Relaxed structures from a DFT study of the reaction Ti-O + NH3 → Ti-NH2 + H-O of one molecule with one Ti-O bond in amorphous TiO2

They can include metastable forms, forms that only their symmetry keeps from distorting, and reference structures, such as a clean host or a free molecule. Many lattices were held, and may come from another functional. Learned potentials proposed many of the starting structures, and made any amorphous part.

A cell of the film with the gas or its products, at a minimum along the reaction's path (3 H, 1 N, 72 O and 36 Ti atoms), relaxed in r2SCAN+rVV10:
112
Lattice="10.6624 0.0997 0.0212 0.0999 10.5433 0.1123 0.0217 0.1179 11.0755" pbc="T T T"
Ti 6.963 3.566 0.145
O 8 9.93 0.14
O 7.481 5.62 0.313
O 0.278 9.093 0.361
O 3.167 8.988 0.454
Ti 9.108 6.419 0.563
Ti 5.044 8.756 0.897
H 1.255 0.824 1.019
O 9.74 1.142 1.031
O 10.248 5.051 0.972
N 2.28 0.831 1.051
Ti 9.745 2.962 1.099
H 2.52 1.813 1.168
Ti 9.373 9.935 1.318
O 5.571 3.841 1.498
Ti 1.633 8.527 1.542
Ti 1.399 4.915 1.629
O 9.074 7.881 1.698
Ti 4.677 5.529 1.814
O 1.452 6.797 1.792
H 2.595 0.384 1.914
O 0.827 3.028 1.922
O 8.055 3.43 1.859
O 5.884 9.81 2.092
O 4.459 7.434 2.284
O 3.244 4.905 2.682
O 0.266 9.172 2.853
O 2.641 9.282 3.006
Ti 6.556 3.397 3.13
O 8.615 10.003 3.056
O 4.109 0.988 3.191
O 6.062 5.472 3.311
O 6.874 1.603 3.4
O 0.723 4.765 3.515
O 9.028 6.099 3.483
Ti 5.672 0.126 3.569
O 9.642 2.134 3.578
Ti 9.346 8.109 3.552
O 1.582 1.206 3.738
Ti 0.595 2.841 3.857
Ti 3.711 8.053 3.935
O 4.801 3.234 4.261
O 7.669 7.891 4.34
Ti 8.624 0.783 4.367
Ti 1.215 9.976 4.402
Ti 7.409 5.947 4.55
O 5.122 8.962 4.457
O 7.551 3.934 4.612
Ti 3.356 1.627 4.705
Ti 3.749 4.56 4.834
Ti 10.338 5.636 4.857
O 10.539 7.52 4.919
O 3.782 6.512 4.97
O 2.389 3.288 5.08
O 10.196 10.336 5.141
O 7.116 10.309 5.15
O 2.162 8.549 5.258
O 10.43 3.668 5.508
O 4.728 0.818 5.639
Ti 6.735 8.639 5.84
O 2.139 0.501 5.904
O 8.763 5.552 5.96
O 6.296 6.693 5.953
O 1.228 5.581 6.052
O 8.43 1.616 6.16
Ti 8.433 3.605 6.309
O 4.493 4.744 6.557
Ti 1.307 7.456 6.566
Ti 4.612 6.887 6.875
O 8.227 8.878 6.939
O 5.163 8.719 6.967
Ti 0.902 4.036 7.189
O 7.049 3.853 7.322
Ti 4.986 0.289 7.379
O 2.818 6.938 7.523
Ti 8.63 0.213 7.619
Ti 1.55 0.374 7.622
O 10.474 7.179 7.677
O 1.206 9.12 7.662
O 10.361 1.057 7.849
O 1.747 2.527 7.893
O 9.781 3.758 7.884
O 5.113 2.08 7.973
Ti 5.311 3.812 8.063
Ti 8.914 7.721 8.33
O 6.74 10.463 8.305
O 3.534 10.599 8.38
O 1.405 4.947 8.646
O 4.834 6.533 8.692
O 7.425 6.755 8.714
O 9.498 9.439 8.918
O 3.696 4.312 9.003
O 8.284 1.353 9.081
Ti 9.819 2.47 9.182
Ti 3.056 6.041 9.493
Ti 0.615 8.688 9.558
Ti 2.2 3.313 9.685
O 6.16 4.415 9.724
O 1.535 10.41 9.713
O 1.847 7.426 9.915
Ti 6.241 6.398 10.019
Ti 6.793 0.457 10.1
O 9.708 7.32 10.139
O 3.33 2.02 10.157
Ti 3.163 0.211 10.287
O 0.5 2.648 10.351
O 8.78 3.379 10.549
O 5.126 10.319 10.571
O 6.503 1.972 10.983
O 6.24 7.959 11.007
O 2.208 4.722 11.071
O 4.391 6.097 11.094

A cell of the film with the gas or its products, at a minimum along the reaction's path (3 H, 1 N, 72 O and 36 Ti atoms), relaxed in r2SCAN+rVV10:
112
Lattice="10.6624 0.0997 0.0212 0.0999 10.5433 0.1123 0.0217 0.1179 11.0755" pbc="T T T"
O 4.42 5.982 0.144
O 7.926 9.964 0.142
Ti 6.973 3.605 0.185
O 7.448 5.626 0.342
O 0.172 8.995 0.308
O 3.271 8.782 0.367
Ti 9.079 6.412 0.59
H 1.132 0.9 0.671
N 1.908 0.295 0.933
Ti 5.118 8.737 0.912
O 9.669 1.121 0.985
O 10.238 5.087 1.043
Ti 9.745 2.91 1.205
Ti 9.33 9.897 1.264
O 5.557 3.839 1.544
Ti 1.641 8.794 1.503
H 2.451 0.77 1.659
Ti 1.369 5.098 1.712
O 1.525 6.883 1.729
O 9.011 7.878 1.722
O 0.808 3.017 1.926
O 8.022 3.456 1.897
Ti 4.717 5.526 1.979
O 5.906 9.835 2.112
O 4.565 7.446 2.325
O 3.247 4.93 2.772
O 0.278 9.144 2.878
O 2.713 9.317 2.99
O 8.632 10.005 3.047
O 4.115 1.029 3.242
Ti 6.566 3.404 3.163
O 6.87 1.619 3.417
O 6.077 5.452 3.372
O 9.635 2.148 3.477
O 0.748 4.791 3.532
O 9.024 6.097 3.521
Ti 5.667 0.139 3.578
Ti 9.329 8.113 3.561
O 1.629 1.258 3.749
Ti 0.592 2.826 3.8
Ti 3.716 8.064 3.936
O 7.655 7.896 4.343
Ti 8.629 0.77 4.352
O 4.749 3.262 4.356
Ti 1.246 10.006 4.359
O 5.106 9.001 4.499
Ti 7.411 5.961 4.632
O 7.555 3.935 4.655
Ti 3.375 1.658 4.768
Ti 3.699 4.586 4.93
Ti 10.308 5.618 4.886
O 3.815 6.508 4.946
O 10.493 7.517 4.972
O 7.133 10.32 5.13
O 10.222 10.389 5.111
O 2.127 8.558 5.178
O 2.344 3.308 5.269
O 10.396 3.649 5.474
O 4.734 0.854 5.718
Ti 6.696 8.656 5.838
O 2.145 0.492 5.916
O 8.752 5.558 6.014
O 6.283 6.724 5.969
O 1.159 5.575 6.102
O 8.438 1.611 6.159
Ti 8.422 3.562 6.339
Ti 1.242 7.495 6.507
O 4.446 4.783 6.663
O 8.221 8.886 6.917
Ti 4.567 6.899 6.958
O 5.181 8.759 7.019
Ti 0.971 3.902 7.072
O 7.026 3.809 7.347
O 2.822 7.103 7.302
Ti 4.954 0.262 7.434
Ti 1.534 0.335 7.632
O 1.105 9.117 7.576
Ti 8.627 0.21 7.657
O 10.506 7.21 7.815
O 10.345 1.046 7.908
O 1.815 2.423 7.948
O 9.81 3.693 7.85
O 5.085 2.073 8.102
Ti 5.304 3.805 8.114
Ti 8.867 7.721 8.295
O 6.73 10.466 8.335
O 3.499 10.599 8.434
O 1.393 4.773 8.595
O 7.386 6.732 8.665
O 4.746 6.554 8.787
O 9.424 9.419 8.937
O 8.248 1.388 9.092
Ti 9.769 2.487 9.217
O 3.718 4.254 9.18
Ti 0.562 8.515 9.483
Ti 2.107 3.318 9.656
O 6.18 4.449 9.736
O 1.506 10.243 9.667
O 1.87 7.335 9.822
Ti 3.132 5.939 9.888
Ti 6.244 6.411 9.995
Ti 6.733 0.501 10.095
O 9.641 7.278 10.138
O 3.343 1.983 10.431
O 0.51 2.6 10.364
H 4.286 2.222 10.52
Ti 3.161 10.554 10.476
O 8.781 3.393 10.61
O 5.099 10.351 10.616
O 6.375 2.053 10.922
O 6.291 7.981 10.972
O 2.178 4.755 11.101

A cell of the film after the reaction (3 H, 1 N, 72 O and 36 Ti atoms), relaxed in r2SCAN+rVV10:
112
Lattice="10.6624 0.0997 0.0212 0.0999 10.5433 0.1123 0.0217 0.1179 11.0755" pbc="T T T"
O 2.168 4.621 0.053
O 7.943 9.916 0.134
Ti 6.978 3.572 0.233
O 4.434 5.969 0.16
O 0.169 8.976 0.332
O 7.45 5.616 0.362
O 3.254 8.756 0.384
Ti 9.084 6.399 0.61
H 1.141 0.911 0.704
N 1.924 0.304 0.943
Ti 5.1 8.691 0.883
O 9.649 1.109 1.017
O 10.253 5.084 1.062
Ti 9.748 2.902 1.216
Ti 9.323 9.881 1.282
Ti 1.632 8.782 1.525
O 5.568 3.829 1.576
H 2.468 0.76 1.681
Ti 1.374 5.092 1.748
O 9.013 7.858 1.748
O 1.532 6.877 1.76
O 0.811 3.007 1.949
O 8.045 3.459 1.927
Ti 4.726 5.511 2.001
O 5.924 9.788 2.058
O 4.57 7.432 2.338
O 3.254 4.917 2.789
O 0.276 9.137 2.897
O 2.713 9.304 3.011
O 8.612 9.982 3.069
Ti 6.567 3.383 3.194
O 4.167 0.946 3.342
O 6.894 1.602 3.412
O 6.073 5.443 3.405
O 9.655 2.122 3.516
O 0.752 4.782 3.556
O 9.025 6.085 3.55
Ti 9.331 8.105 3.586
Ti 5.841 10.625 3.635
O 1.652 1.239 3.76
Ti 0.615 2.811 3.822
Ti 3.723 8.052 3.95
Ti 8.651 0.759 4.379
O 4.772 3.237 4.36
O 7.653 7.884 4.365
Ti 1.263 9.994 4.381
O 5.11 9.004 4.511
O 7.568 3.92 4.668
Ti 7.417 5.95 4.656
Ti 3.386 1.629 4.829
Ti 3.726 4.562 4.944
Ti 10.309 5.601 4.916
O 3.822 6.491 4.965
O 10.496 7.502 4.997
O 7.117 10.315 5.146
O 10.229 10.361 5.129
O 2.139 8.534 5.195
O 2.36 3.287 5.255
O 10.398 3.633 5.496
O 2.134 0.462 5.93
O 4.711 0.959 5.915
Ti 6.689 8.65 5.855
O 8.747 5.538 6.042
O 6.283 6.72 5.993
O 1.16 5.557 6.127
O 8.441 1.585 6.172
Ti 8.412 3.53 6.353
Ti 1.247 7.473 6.521
O 4.46 4.752 6.676
O 8.22 8.856 6.928
Ti 4.565 6.848 6.968
O 5.174 8.759 7.045
Ti 0.939 3.881 7.112
O 6.988 3.744 7.34
O 2.828 7.073 7.328
Ti 4.954 0.18 7.515
O 1.105 9.095 7.591
Ti 8.612 0.173 7.686
Ti 1.508 0.325 7.655
O 10.508 7.189 7.833
O 10.329 1.024 7.933
O 1.781 2.42 7.946
O 9.768 3.664 7.865
Ti 5.311 3.757 8.18
Ti 8.868 7.688 8.304
O 5.127 2.016 8.389
O 6.766 10.428 8.358
O 3.465 10.579 8.457
O 1.307 4.755 8.645
O 7.414 6.656 8.672
O 4.767 6.529 8.799
O 9.422 9.393 8.948
O 8.236 1.378 9.12
O 3.672 4.264 9.146
Ti 9.744 2.467 9.238
Ti 0.558 8.485 9.498
H 4.109 2.046 9.725
Ti 2.045 3.343 9.721
O 1.475 10.217 9.685
O 6.164 4.396 9.771
O 1.872 7.309 9.837
Ti 3.155 5.931 9.897
Ti 6.267 6.375 10.005
Ti 6.731 0.486 10.133
O 9.641 7.263 10.154
O 3.296 1.943 10.293
O 0.486 2.574 10.405
Ti 3.134 10.532 10.482
O 8.789 3.404 10.625
O 5.085 10.325 10.594
O 6.286 7.97 10.924
O 6.502 1.984 11.078

A cell of the film after the reaction (3 H, 1 N, 72 O and 36 Ti atoms), relaxed in r2SCAN+rVV10:
112
Lattice="10.6624 0.0997 0.0212 0.0999 10.5433 0.1123 0.0217 0.1179 11.0755" pbc="T T T"
O 2.2 4.621 0.067
O 4.423 5.967 0.137
O 7.943 9.926 0.138
Ti 6.993 3.602 0.188
O 0.176 9.005 0.294
O 7.446 5.643 0.355
O 3.285 8.834 0.414
H 1.024 0.827 0.526
Ti 9.083 6.429 0.592
N 1.821 0.312 0.894
Ti 5.125 8.735 0.889
O 9.636 1.15 1.004
O 10.283 5.141 1.037
Ti 9.803 2.951 1.128
Ti 9.321 9.921 1.28
Ti 1.62 8.835 1.429
H 2.267 0.943 1.564
O 5.595 3.833 1.556
Ti 1.402 5.14 1.735
O 9.052 7.891 1.732
O 1.602 6.924 1.791
O 0.813 3.044 1.949
O 8.088 3.477 1.9
Ti 4.742 5.517 1.949
O 5.939 9.802 2.124
O 4.579 7.445 2.328
O 3.289 4.923 2.777
O 0.357 9.156 2.901
H 3.388 10.312 2.902
O 2.819 9.473 2.974
Ti 6.636 3.417 3.144
O 8.67 10.002 3.07
O 4.128 0.937 3.235
O 6.916 1.611 3.41
O 6.101 5.444 3.375
O 0.782 4.821 3.542
O 9.05 6.103 3.533
Ti 5.754 0.119 3.578
O 9.671 2.13 3.566
Ti 9.353 8.121 3.576
O 1.648 1.263 3.739
Ti 0.622 2.858 3.832
Ti 3.761 8.012 3.947
O 4.806 3.214 4.332
O 7.674 7.901 4.346
Ti 8.646 0.808 4.386
Ti 1.213 10.047 4.41
O 5.106 8.988 4.504
Ti 7.436 5.968 4.63
O 7.59 3.942 4.661
Ti 3.385 1.65 4.778
Ti 3.776 4.55 4.896
Ti 10.335 5.615 4.905
O 3.861 6.497 4.946
O 10.499 7.531 4.99
O 2.137 8.543 5.089
O 7.14 10.314 5.15
O 2.402 3.306 5.19
O 10.225 10.37 5.165
O 10.428 3.686 5.489
O 4.749 0.871 5.737
O 2.166 0.519 5.915
Ti 6.726 8.642 5.867
O 8.765 5.577 6.03
O 6.301 6.724 5.969
O 1.18 5.609 6.116
O 8.453 1.622 6.167
Ti 8.443 3.594 6.351
Ti 1.253 7.525 6.481
O 4.475 4.764 6.653
O 8.24 8.872 6.931
Ti 4.591 6.882 6.97
O 5.218 8.757 7.037
Ti 0.965 4.025 7.226
O 7.039 3.809 7.348
O 2.852 7.163 7.262
Ti 4.983 0.253 7.44
O 1.111 9.161 7.522
Ti 1.537 0.386 7.65
Ti 8.635 0.218 7.672
O 10.539 7.245 7.827
O 10.352 1.073 7.906
O 9.815 3.762 7.886
O 1.784 2.47 7.99
O 5.128 2.048 8.13
Ti 5.311 3.78 8.132
Ti 8.882 7.711 8.32
O 6.769 10.473 8.335
O 3.513 10.603 8.423
O 1.443 4.896 8.664
O 7.389 6.721 8.664
O 4.733 6.53 8.788
O 9.445 9.429 8.938
O 8.275 1.401 9.109
Ti 9.795 2.514 9.22
O 3.712 4.241 9.152
Ti 0.596 8.551 9.428
O 1.514 10.246 9.633
O 6.181 4.423 9.747
Ti 2.219 3.229 9.774
O 1.898 7.371 9.829
Ti 3.084 5.914 9.861
Ti 6.239 6.393 9.995
Ti 6.762 0.511 10.112
O 9.641 7.288 10.137
O 3.241 1.924 10.403
O 0.476 2.648 10.418
Ti 3.214 10.649 10.444
O 8.795 3.458 10.574
O 5.131 10.35 10.616
O 6.284 7.976 10.94
O 6.533 2.008 11.042

A cell of the film with the gas or its products, at a minimum along the reaction's path (3 H, 1 N, 72 O and 36 Ti atoms), relaxed in r2SCAN+rVV10:
112
Lattice="10.7919 -0.0655 -0.2693 -0.0672 10.9667 -0.2822 -0.2748 -0.2858 10.7165" pbc="T T T"
O 10.57 1.419 -0.276
O 9.621 9.485 -0.244
O 7.022 10.34 -0.13
O 8.317 5.271 -0.034
O 1.127 6.517 -0.012
Ti 3.154 10.062 -0.022
O 1.487 10.634 0.012
O 2.565 2.559 0.158
Ti 7.176 3.351 0.175
Ti 6.54 6.586 0.214
Ti 4.1 3.595 0.406
O 5.902 4.818 0.438
Ti 10.611 10.77 0.51
O 4.189 0.589 0.739
Ti 0.931 2.85 0.777
O 6.721 1.618 0.961
O 5.433 7.745 1.01
O 3.18 6.507 1.3
O 10.279 5.998 1.385
O 3.233 9.292 1.651
O 9.212 0.623 1.81
O 8.133 3.473 1.754
O 7.662 6.88 1.797
O 1.668 4.328 1.897
Ti 7.396 -0.014 2.004
Ti 8.722 5.272 2.006
Ti 1.481 6.262 1.961
O 4.481 3.589 2.207
O 5.799 10.155 2.404
O 0.497 2.244 2.524
Ti 4.936 8.628 2.523
O 0.432 10.207 2.5
O 1.426 7.787 2.982
O 8.269 9.574 2.96
Ti 9.214 2.135 3.078
O 9.943 4.004 3.091
O 7.427 1.294 3.317
Ti 2.154 9.603 3.259
Ti 1.119 3.762 3.634
Ti 7.857 7.703 3.633
Ti 9.972 9.994 3.709
O 8.409 5.825 3.835
O 5.957 7.648 3.828
O 9.876 8.047 3.819
O 1.04 5.634 3.903
O 3.02 0.234 3.986
Ti 4.491 3.884 3.953
O 3.676 8.615 4.038
O 3.858 5.67 4.108
O 10.065 1.012 4.35
O 2.735 3.127 4.454
O 5.045 2.079 4.591
O 8.372 2.937 4.682
Ti 0.66 7.318 4.766
O 1.056 9.46 4.845
O 6.042 4.444 4.866
Ti 9.421 4.573 4.93
Ti 6.845 1.704 5.056
Ti 4.107 7.109 5.103
Ti 3.264 1.402 5.277
O 0.22 3.527 5.458
O 7.911 8.117 5.479
O 10.294 6.224 5.67
O 2.337 7.204 5.742
O 9.7 10.103 5.677
O 7.129 0.075 5.817
O 1.592 0.995 6.101
Ti -0.064 1.936 6.432
O 8.423 4.776 6.45
Ti 8.04 9.7 6.421
Ti 6.545 4.656 6.586
O 4.303 0.747 6.714
O 6.584 2.656 6.703
O 4.82 5.878 6.681
Ti 0.846 10.265 6.765
O 4.321 8.236 6.936
Ti 9.018 6.722 7.038
O 9.271 2.17 7.175
O 3.7 3.229 7.35
O 7.098 6.433 7.296
O 0.607 8.412 7.273
H 1.419 3.952 7.368
O 2.592 9.898 7.376
Ti 4.591 10.147 7.512
Ti 2.298 7.941 7.601
O 6.391 9.171 7.706
O 8.832 8.405 7.8
Ti 5.246 2.307 7.916
N 1.017 3.165 7.873
Ti 5.727 7.373 8.013
O 0.162 0.549 8.098
Ti 3.954 4.917 8.104
O 2.448 6.089 8.131
H 1.778 2.666 8.333
O 5.757 4.176 8.331
O 8.376 -0.209 8.507
O 9.74 5.985 8.492
O 5.776 0.607 8.563
H 0.422 3.556 8.608
Ti 9.248 1.316 8.798
O 4.774 6.446 9.318
O 4.329 9.823 9.288
Ti 7.898 9.135 9.351
O 7.897 2.381 9.556
O 7.034 7.504 9.632
O 2.51 8.147 9.577
O 3.195 4.539 9.909
O 4.979 2.364 9.99
Ti 9.861 5.323 10.168
Ti 2.621 6.398 10.216
Ti 5.397 0.402 10.434
O -0.279 3.733 10.359

A cell of the film with the gas or its products, at a minimum along the reaction's path (3 H, 1 N, 72 O and 36 Ti atoms), relaxed in r2SCAN+rVV10:
112
Lattice="10.7919 -0.0655 -0.2693 -0.0672 10.9667 -0.2822 -0.2748 -0.2858 10.7165" pbc="T T T"
O 10.571 1.421 -0.267
O 9.62 9.484 -0.236
O 7.021 10.346 -0.124
O 8.324 5.272 -0.032
O 1.137 6.513 -0.007
Ti 3.154 10.071 -0.015
O 1.487 10.639 0.018
O 2.555 2.568 0.15
Ti 7.178 3.358 0.18
Ti 6.547 6.59 0.22
Ti 4.096 3.596 0.409
O 5.907 4.823 0.443
Ti 10.61 10.771 0.515
O 4.187 0.6 0.743
Ti 0.926 2.856 0.792
O 6.719 1.626 0.965
O 5.439 7.75 1.014
O 3.187 6.506 1.31
O 10.288 5.994 1.387
O 3.234 9.293 1.654
O 9.211 0.625 1.814
O 8.14 3.475 1.757
O 7.672 6.884 1.797
O 1.676 4.324 1.912
Ti 7.394 -0.011 2.01
Ti 8.73 5.275 2.008
Ti 1.487 6.257 1.967
O 4.48 3.591 2.21
O 5.795 10.163 2.411
O 0.49 2.248 2.539
Ti 4.938 8.632 2.527
O 0.432 10.207 2.504
O 1.427 7.785 2.986
O 8.267 9.577 2.964
Ti 9.214 2.139 3.081
O 9.944 4.008 3.102
O 7.426 1.298 3.32
Ti 2.152 9.599 3.263
Ti 7.855 7.702 3.636
Ti 1.119 3.763 3.651
Ti 9.969 9.996 3.711
O 8.407 5.825 3.839
O 5.966 7.653 3.822
O 9.877 8.048 3.819
O 1.042 5.635 3.912
O 3.022 0.229 3.986
Ti 4.492 3.883 3.958
O 3.678 8.612 4.042
O 3.86 5.668 4.118
O 10.06 1.01 4.352
O 2.736 3.122 4.461
O 5.046 2.076 4.594
O 8.374 2.936 4.688
Ti 0.655 7.321 4.768
O 1.057 9.457 4.849
O 6.041 4.44 4.876
Ti 9.42 4.575 4.937
Ti 6.847 1.703 5.06
Ti 4.091 7.11 5.116
Ti 3.264 1.397 5.276
O 0.221 3.527 5.474
O 7.914 8.119 5.485
O 10.291 6.227 5.673
O 9.701 10.106 5.679
O 7.131 0.076 5.821
O 2.334 7.204 5.751
O 1.59 0.996 6.104
Ti -0.079 1.929 6.434
Ti 8.043 9.7 6.427
O 8.425 4.773 6.458
Ti 6.546 4.657 6.595
O 4.297 0.758 6.726
O 6.583 2.654 6.711
O 4.828 5.891 6.688
Ti 0.847 10.267 6.769
O 4.319 8.243 6.944
Ti 9.021 6.724 7.047
O 9.263 2.165 7.179
O 3.708 3.257 7.318
O 7.104 6.433 7.305
O 0.607 8.415 7.279
H 1.906 3.347 7.386
O 2.593 9.903 7.386
Ti 4.591 10.152 7.52
Ti 2.298 7.949 7.614
O 6.391 9.176 7.709
O 8.834 8.405 7.808
Ti 5.241 2.308 7.915
N 1.021 3.141 7.854
Ti 5.731 7.378 8.016
O 0.155 0.536 8.106
H 0.552 4.024 8.062
Ti 3.954 4.935 8.108
O 2.451 6.098 8.143
O 5.754 4.178 8.335
O 8.375 -0.205 8.517
O 9.76 5.974 8.486
O 5.778 0.613 8.567
H 1.277 2.695 8.736
Ti 9.249 1.322 8.807
O 4.777 6.454 9.322
O 4.331 9.829 9.296
Ti 7.899 9.142 9.358
O 7.899 2.386 9.563
O 7.035 7.509 9.636
O 2.51 8.154 9.587
O 3.202 4.544 9.913
O 4.975 2.369 9.99
Ti 9.873 5.311 10.168
Ti 2.63 6.405 10.227
Ti 5.397 0.411 10.439
O -0.269 3.728 10.368

A cell of the film after the reaction (3 H, 1 N, 72 O and 36 Ti atoms), relaxed in r2SCAN+rVV10:
112
Lattice="10.7919 -0.0655 -0.2693 -0.0672 10.9667 -0.2822 -0.2748 -0.2858 10.7165" pbc="T T T"
O 10.562 1.392 -0.293
O 9.642 9.423 -0.255
O 7.012 10.302 -0.144
O 8.374 5.249 -0.036
O 1.2 6.476 -0.021
Ti 3.159 10.11 0.024
O 1.508 10.717 0.037
O 2.596 2.611 0.068
Ti 7.232 3.334 0.161
Ti 6.574 6.586 0.225
Ti 4.171 3.611 0.342
O 5.959 4.779 0.378
Ti 10.607 10.708 0.533
O 4.216 0.617 0.777
Ti 0.975 2.819 0.756
O 6.753 1.614 0.919
O 5.517 7.745 1.097
O 3.259 6.443 1.267
O 10.341 5.955 1.39
O 9.196 0.595 1.693
O 8.198 3.438 1.72
O 3.252 9.293 1.678
O 7.719 6.829 1.802
O 1.693 4.287 1.9
Ti 1.555 6.234 1.928
Ti 7.412 -0.068 1.986
Ti 8.785 5.23 1.994
O 4.51 3.622 2.156
O 5.796 10.179 2.423
O 0.537 2.193 2.494
O 0.447 10.127 2.478
Ti 4.962 8.638 2.568
O 8.289 9.534 2.938
O 1.491 7.745 2.987
Ti 9.247 2.049 3.067
O 9.974 3.918 3.135
O 7.447 1.254 3.284
Ti 2.185 9.612 3.289
Ti 1.131 3.699 3.606
Ti 7.879 7.677 3.604
Ti 10.008 9.964 3.735
O 8.433 5.75 3.83
O 6.039 7.679 3.815
O 9.9 7.971 3.792
Ti 4.489 3.914 3.899
O 1.035 5.583 3.894
O 3.014 0.246 4.011
O 3.822 5.687 4.093
O 3.696 8.617 4.098
O 10.044 0.857 4.159
O 2.771 3.116 4.37
O 5.112 2.096 4.526
O 8.407 2.857 4.714
Ti 0.634 7.227 4.694
O 6.015 4.486 4.854
Ti 9.409 4.524 4.933
O 1.052 9.502 4.862
Ti 6.911 1.659 5.033
Ti 3.963 7.085 5.179
Ti 3.424 1.439 5.273
O 7.974 8.041 5.501
O 0.279 3.554 5.551
O 10.256 6.188 5.7
O 9.72 10.074 5.708
O 7.204 0.047 5.813
O 2.234 7.214 5.796
O 1.694 1.123 6.136
Ti 8.078 9.639 6.427
O 8.358 4.706 6.462
O 4.45 0.608 6.607
Ti 6.4 4.65 6.589
O 6.652 2.642 6.706
O 4.648 5.81 6.698
Ti 0.831 10.335 6.723
Ti 0.587 2.365 6.915
O 3.783 2.985 6.937
Ti 8.943 6.66 7.02
O 4.273 8.202 6.983
H 8.981 3.33 7.223
O 7.002 6.366 7.297
O 2.589 9.95 7.327
O 9.568 2.55 7.381
O 0.571 8.577 7.393
Ti 4.627 10.104 7.514
Ti 2.243 8.033 7.682
O 6.377 9.112 7.727
Ti 5.276 2.222 7.833
O 8.812 8.343 7.811
Ti 3.587 4.648 7.889
N 1.572 3.661 8.03
O 0.218 0.757 8.068
Ti 5.639 7.316 8.056
O 5.478 4.118 8.244
H 0.938 4.453 8.194
O 2.431 6.177 8.167
O 8.46 -0.222 8.498
O 9.735 5.922 8.465
O 5.819 0.556 8.55
Ti 9.298 1.314 8.865
H 1.703 3.216 8.95
O 4.285 9.857 9.296
Ti 7.907 9.087 9.351
O 7.906 2.391 9.473
O 4.766 6.581 9.461
O 7.095 7.443 9.645
O 2.471 8.197 9.62
O 3.298 4.549 9.819
O 4.978 2.32 9.929
Ti 9.93 5.304 10.157
Ti 2.743 6.424 10.174
Ti 5.404 0.398 10.426
O -0.239 3.701 10.378

A cell of the film with the gas or its products, at a minimum along the reaction's path (3 H, 1 N, 72 O and 36 Ti atoms), relaxed in r2SCAN+rVV10:
112
Lattice="10.6624 0.0997 0.0212 0.0999 10.5433 0.1123 0.0217 0.1179 11.0755" pbc="T T T"
O 6.417 1.81 0.059
Ti 6.916 3.531 0.153
O 8.055 10.009 0.184
O 7.386 5.697 0.364
O 0.213 9.119 0.46
O 3.085 9.161 0.512
Ti 9.035 6.404 0.745
Ti 5.026 8.71 0.783
O 10.247 5.051 1.106
Ti 9.797 3.053 1.231
O 9.626 1.221 1.31
Ti 9.341 9.984 1.421
O 5.471 3.871 1.477
Ti 1.578 8.592 1.608
Ti 1.434 4.953 1.744
O 7.937 3.636 1.801
Ti 4.675 5.576 1.778
O 1.434 6.856 1.842
O 8.986 7.961 1.779
O 1.026 3.008 1.931
O 6.139 9.465 1.934
O 4.353 7.471 2.207
O 3.261 4.968 2.689
Ti 6.554 3.551 3.043
O 0.259 9.165 3.019
O 2.714 9.387 2.986
O 4.741 0.811 3.142
O 6.134 5.621 3.179
O 8.515 10.14 3.239
O 7.03 1.716 3.264
O 9.618 3.006 3.254
O 2.198 1.276 3.542
O 9.096 6.136 3.486
Ti 6.352 10.402 3.51
O 0.856 4.784 3.565
Ti 9.39 8.048 3.632
Ti 0.815 2.722 3.817
Ti 8.799 1.478 3.942
Ti 3.734 8.082 3.916
O 10.609 1.014 4.11
O 4.866 3.343 4.17
Ti 3.82 1.759 4.341
O 5.231 8.872 4.34
Ti 1.493 10.184 4.26
Ti 7.404 5.996 4.547
O 7.787 7.958 4.52
O 7.456 4.072 4.608
Ti 3.666 4.603 4.849
Ti 10.418 5.544 4.905
O 2.459 3.26 4.987
O 3.698 6.524 4.978
O 10.575 7.484 5.034
O 2.19 8.608 5.236
O 6.882 10.325 5.403
H 8.824 9.985 5.478
O 10.533 3.661 5.563
O 8.496 1.884 5.693
O 4.305 0.882 5.814
O 1.527 0.418 5.934
O 6.207 6.635 5.905
H 10.303 10.689 5.913
O 8.783 5.559 5.956
Ti 6.612 8.614 5.959
O 1.223 5.558 6.158
H 9.97 9.05 6.22
N 9.596 9.995 6.15
Ti 8.417 3.673 6.301
O 4.389 4.672 6.554
Ti 1.34 7.501 6.576
Ti 4.545 6.811 6.863
O 5.003 8.653 6.979
O 7.941 8.58 7.242
O 6.969 3.772 7.283
Ti 0.856 4 7.294
Ti 4.916 0.308 7.411
O 2.786 6.896 7.586
Ti 1.398 0.461 7.677
O 10.478 7.189 7.767
O 1.189 9.053 7.75
O 9.72 3.763 7.928
Ti 8.626 10.483 7.942
O 10.219 1.027 7.996
O 1.683 2.476 8.025
O 5.099 2.03 8.114
Ti 5.268 3.784 8.097
O 6.669 10.407 8.362
O 3.428 10.624 8.382
Ti 8.89 7.495 8.485
O 4.839 6.31 8.62
O 7.515 6.361 8.726
O 1.379 4.926 8.75
O 8.138 1.38 9.109
O 3.629 4.137 9.11
O 9.403 9.324 9.06
Ti 9.682 2.474 9.241
Ti 3.016 5.949 9.487
Ti 0.622 8.609 9.59
O 6.109 4.335 9.738
O 1.441 10.348 9.77
Ti 2.118 3.275 9.928
Ti 6.229 6.338 9.982
O 1.88 7.41 9.99
Ti 3.11 0.146 10.196
Ti 6.752 0.478 10.168
O 9.67 7.219 10.291
O 0.369 2.66 10.435
O 8.719 3.381 10.631
O 5.077 10.335 10.556
O 3.003 1.857 10.66
O 6.164 8.028 10.688
O 2.197 4.755 11.116
O 4.382 6.131 11.056
